Relaxed structures: F-43m InP(110) on P2/c ScTaO4(110)

3 cells of InP(110) on 2 of ScTaO4(110), with [1-1-2] along [1-10]; the film is strained by +3.4% and +0.0% in the plane and −0.9% along its normal. The learned potential PET-MAD placed the film on the substrate, for up to three pairs of terminations. DFT then relaxed up to 6 Å on each side of the interface, with the rest of the substrate held and the rest of the film rigid, and the same atoms of each slab alone.

The interface (33 In, 80 O, 33 P, 20 Sc and 20 Ta atoms), relaxed in r2SCAN+rVV10:
186
Lattice="-0.1221 7.4342 0 -10.2169 0 0 0 0 56" pbc="T T F"
O -8.853 0.898 7.454
O -3.745 0.898 7.454
O -8.394 4.347 7.517
O -3.286 4.347 7.517
Sc -8.621 6.354 8.087
Sc -3.513 6.354 8.087
Ta -8.872 2.64 8.197
Ta -3.764 2.64 8.197
O -5.492 3.022 8.61
O -0.383 3.022 8.61
O -6.865 6.916 8.708
O -1.757 6.916 8.708
O -7.984 2.359 9.832
O -2.876 2.359 9.832
O -9.606 6.033 9.845
O -4.498 6.033 9.845
Ta -6.19 6.923 10.433
Ta -1.082 6.923 10.433
Sc -6.192 3.192 10.481
Sc -1.083 3.192 10.481
O -5.337 1.213 10.681
O -0.229 1.213 10.681
O -7.102 5.03 10.716
O -1.994 5.03 10.716
O -9.549 3.717 11.533
O -4.441 3.717 11.533
O -7.835 7.325 11.486
O -2.727 7.325 11.486
Sc -8.721 1.682 11.746
Sc -3.613 1.682 11.746
Ta -8.745 5.409 11.748
Ta -3.637 5.409 11.748
O -5.266 6.382 12.277
O -0.158 6.382 12.277
O -6.998 2.675 12.401
O -1.889 2.675 12.401
O -7.994 5.328 13.475
O -2.885 5.328 13.475
O -9.679 1.627 13.575
O -4.571 1.627 13.575
Ta -6.202 2.616 14.111
Ta -1.094 2.616 14.111
Sc -6.263 6.332 14.112
Sc -1.155 6.332 14.112
O -7.125 0.713 14.349
O -2.017 0.713 14.349
O -5.439 4.335 14.316
O -0.331 4.335 14.316
O -7.834 2.98 15.174
O -2.725 2.98 15.174
O -9.642 6.793 15.207
O -4.533 6.793 15.207
Ta -8.757 1.078 15.412
Ta -3.648 1.078 15.412
Sc -8.818 4.796 15.411
Sc -3.709 4.796 15.411
O -5.28 2.066 15.948
O -0.171 2.066 15.948
O -7.087 5.8 16.048
O -1.979 5.8 16.048
O -7.994 0.995 17.141
O -2.885 0.995 17.141
O -9.802 4.729 17.241
O -4.693 4.729 17.241
Sc -6.263 1.999 17.777
Sc -1.155 1.999 17.777
Ta -6.324 5.717 17.777
Ta -1.216 5.717 17.777
O -5.439 0.002 17.981
O -0.331 0.002 17.981
O -7.247 3.815 18.014
O -2.139 3.815 18.014
O -7.956 6.082 18.84
O -2.848 6.082 18.84
O -9.642 2.46 18.873
O -4.533 2.46 18.873
Sc -8.818 0.463 19.077
Sc -3.709 0.463 19.077
Ta -8.879 4.179 19.078
Ta -3.77 4.179 19.078
O -5.402 5.168 19.613
O -0.293 5.168 19.613
O -7.087 1.467 19.713
O -1.979 1.467 19.713
O -8.134 4.123 20.823
O -2.965 4.1 20.78
O -9.82 0.369 20.896
O -4.68 0.419 20.905
Ta -6.338 1.369 21.441
Ta -1.192 1.415 21.43
Sc -1.248 5.12 21.416
Sc -6.398 5.067 21.473
O -5.554 3.071 21.643
O -0.42 3.115 21.631
O -7.398 6.873 21.681
O -2.25 6.918 21.674
O -7.966 1.74 22.47
O -4.663 5.551 22.51
O -2.8 1.76 22.555
Sc -3.778 3.581 22.671
O -9.837 5.547 22.695
Ta -3.887 7.256 22.71
Sc -8.896 3.54 22.815
Ta -9.013 7.287 22.765
O -5.449 0.739 23.282
O -0.289 0.893 23.273
O -2.099 4.593 23.304
O -7.13 4.424 23.497
O -8.24 7.233 24.424
O -4.558 3.524 24.511
O -3.239 7.265 24.461
O -9.834 3.503 24.591
Ta -0.989 4.734 24.819
Sc -6.39 0.391 25.031
Sc -1.444 0.688 24.974
Ta -6.179 4.001 25.118
O -0.648 6.499 25.331
O -6.889 2.3 25.487
O -6.055 5.92 25.772
O -1.99 4 26.123
P -1.774 1.11 27.646
P -8.777 5.924 27.597
P -5.245 3.595 27.738
In -2.738 3.451 27.992
In -6.287 5.857 28.024
In -9.544 0.758 28.18
In -2.706 7.27 29.729
P -8.595 2.397 29.838
In -6.046 2.353 29.771
In -9.472 4.849 29.783
P -5.257 7.379 29.775
P -1.808 4.869 29.862
P -1.777 1.126 31.824
In -9.427 1.095 31.897
P -5.217 3.619 31.851
In -2.654 3.573 31.889
P -8.637 6.098 31.868
In -6.068 6.074 31.855
P -8.586 2.392 33.922
In -6.026 2.356 33.922
In -9.472 4.834 33.922
P -1.816 4.87 33.922
P -5.262 7.348 33.922
In -2.701 7.312 33.922
In -9.411 1.117 35.984
P -1.755 1.152 35.984
P -5.201 3.631 35.984
In -2.64 3.595 35.984
P -8.648 6.109 35.984
In -6.087 6.073 35.984
P -8.586 2.392 38.045
In -6.026 2.356 38.045
In -9.472 4.834 38.045
P -1.816 4.87 38.045
P -5.262 7.348 38.045
In -2.701 7.312 38.045
In -9.411 1.117 40.106
P -1.755 1.152 40.107
P -5.201 3.631 40.107
In -2.64 3.595 40.106
P -8.648 6.109 40.107
In -6.087 6.073 40.106
P -8.586 2.392 42.168
In -6.026 2.356 42.168
In -9.472 4.834 42.168
P -1.816 4.87 42.168
P -5.262 7.348 42.168
In -2.701 7.312 42.168
In -9.417 1.098 44.194
In -2.647 3.576 44.194
In -6.093 6.054 44.194
P -1.77 1.128 44.25
P -5.216 3.606 44.25
P -8.662 6.084 44.25
P -8.589 2.389 46.275
P -1.819 4.867 46.275
P -5.265 7.345 46.275
In -6.036 2.342 46.358
In -9.482 4.82 46.358
In -2.711 7.298 46.358
In -9.633 0.763 47.897
In -2.862 3.241 47.897
In -6.309 5.719 47.897
P -1.844 1.013 48.539
P -5.29 3.491 48.539
P -8.736 5.969 48.539

The strained slab of F-43m InP(110) alone (33 In and 33 P atoms), relaxed in r2SCAN+rVV10:
66
Lattice="-0.1221 7.4342 0 -10.2169 0 0 0 0 34.56" pbc="T T F"
P -1.847 1.018 6.777
P -5.294 3.496 6.777
P -8.74 5.974 6.777
In -9.637 0.768 7.425
In -2.866 3.246 7.426
In -6.313 5.724 7.425
In -6.029 2.358 8.956
In -9.475 4.837 8.956
In -2.705 7.315 8.956
P -8.589 2.399 9.051
P -1.818 4.877 9.051
P -5.265 7.355 9.051
In -9.415 1.105 11.123
P -1.768 1.133 11.076
P -5.215 3.611 11.076
In -2.644 3.583 11.123
P -8.661 6.089 11.076
In -6.09 6.061 11.123
P -8.585 2.397 13.158
In -6.024 2.361 13.158
In -9.471 4.839 13.158
P -1.815 4.875 13.158
In -2.7 7.317 13.158
P -5.261 7.353 13.158
In -9.41 1.122 15.219
P -1.753 1.158 15.219
P -5.2 3.636 15.219
In -2.639 3.6 15.219
P -8.646 6.114 15.219
In -6.085 6.078 15.219
P -8.585 2.397 17.28
In -6.024 2.361 17.28
In -9.471 4.839 17.28
P -1.815 4.875 17.28
In -2.7 7.317 17.28
P -5.261 7.353 17.28
In -9.41 1.122 19.342
P -1.753 1.158 19.342
P -5.2 3.636 19.342
In -2.639 3.6 19.342
P -8.646 6.114 19.342
In -6.085 6.078 19.342
P -8.585 2.397 21.403
In -6.024 2.361 21.403
In -9.471 4.839 21.403
P -1.815 4.875 21.403
In -2.7 7.317 21.403
P -5.261 7.353 21.403
In -9.416 1.103 23.43
In -2.645 3.581 23.43
In -6.092 6.059 23.43
P -1.768 1.133 23.485
P -5.215 3.611 23.485
P -8.661 6.089 23.485
P -8.588 2.394 25.51
P -1.817 4.872 25.51
P -5.264 7.35 25.51
In -6.034 2.347 25.593
In -9.48 4.825 25.593
In -2.71 7.303 25.593
In -9.631 0.768 27.132
In -2.861 3.246 27.132
In -6.307 5.724 27.132
P -1.842 1.018 27.774
P -5.289 3.497 27.774
P -8.735 5.975 27.774
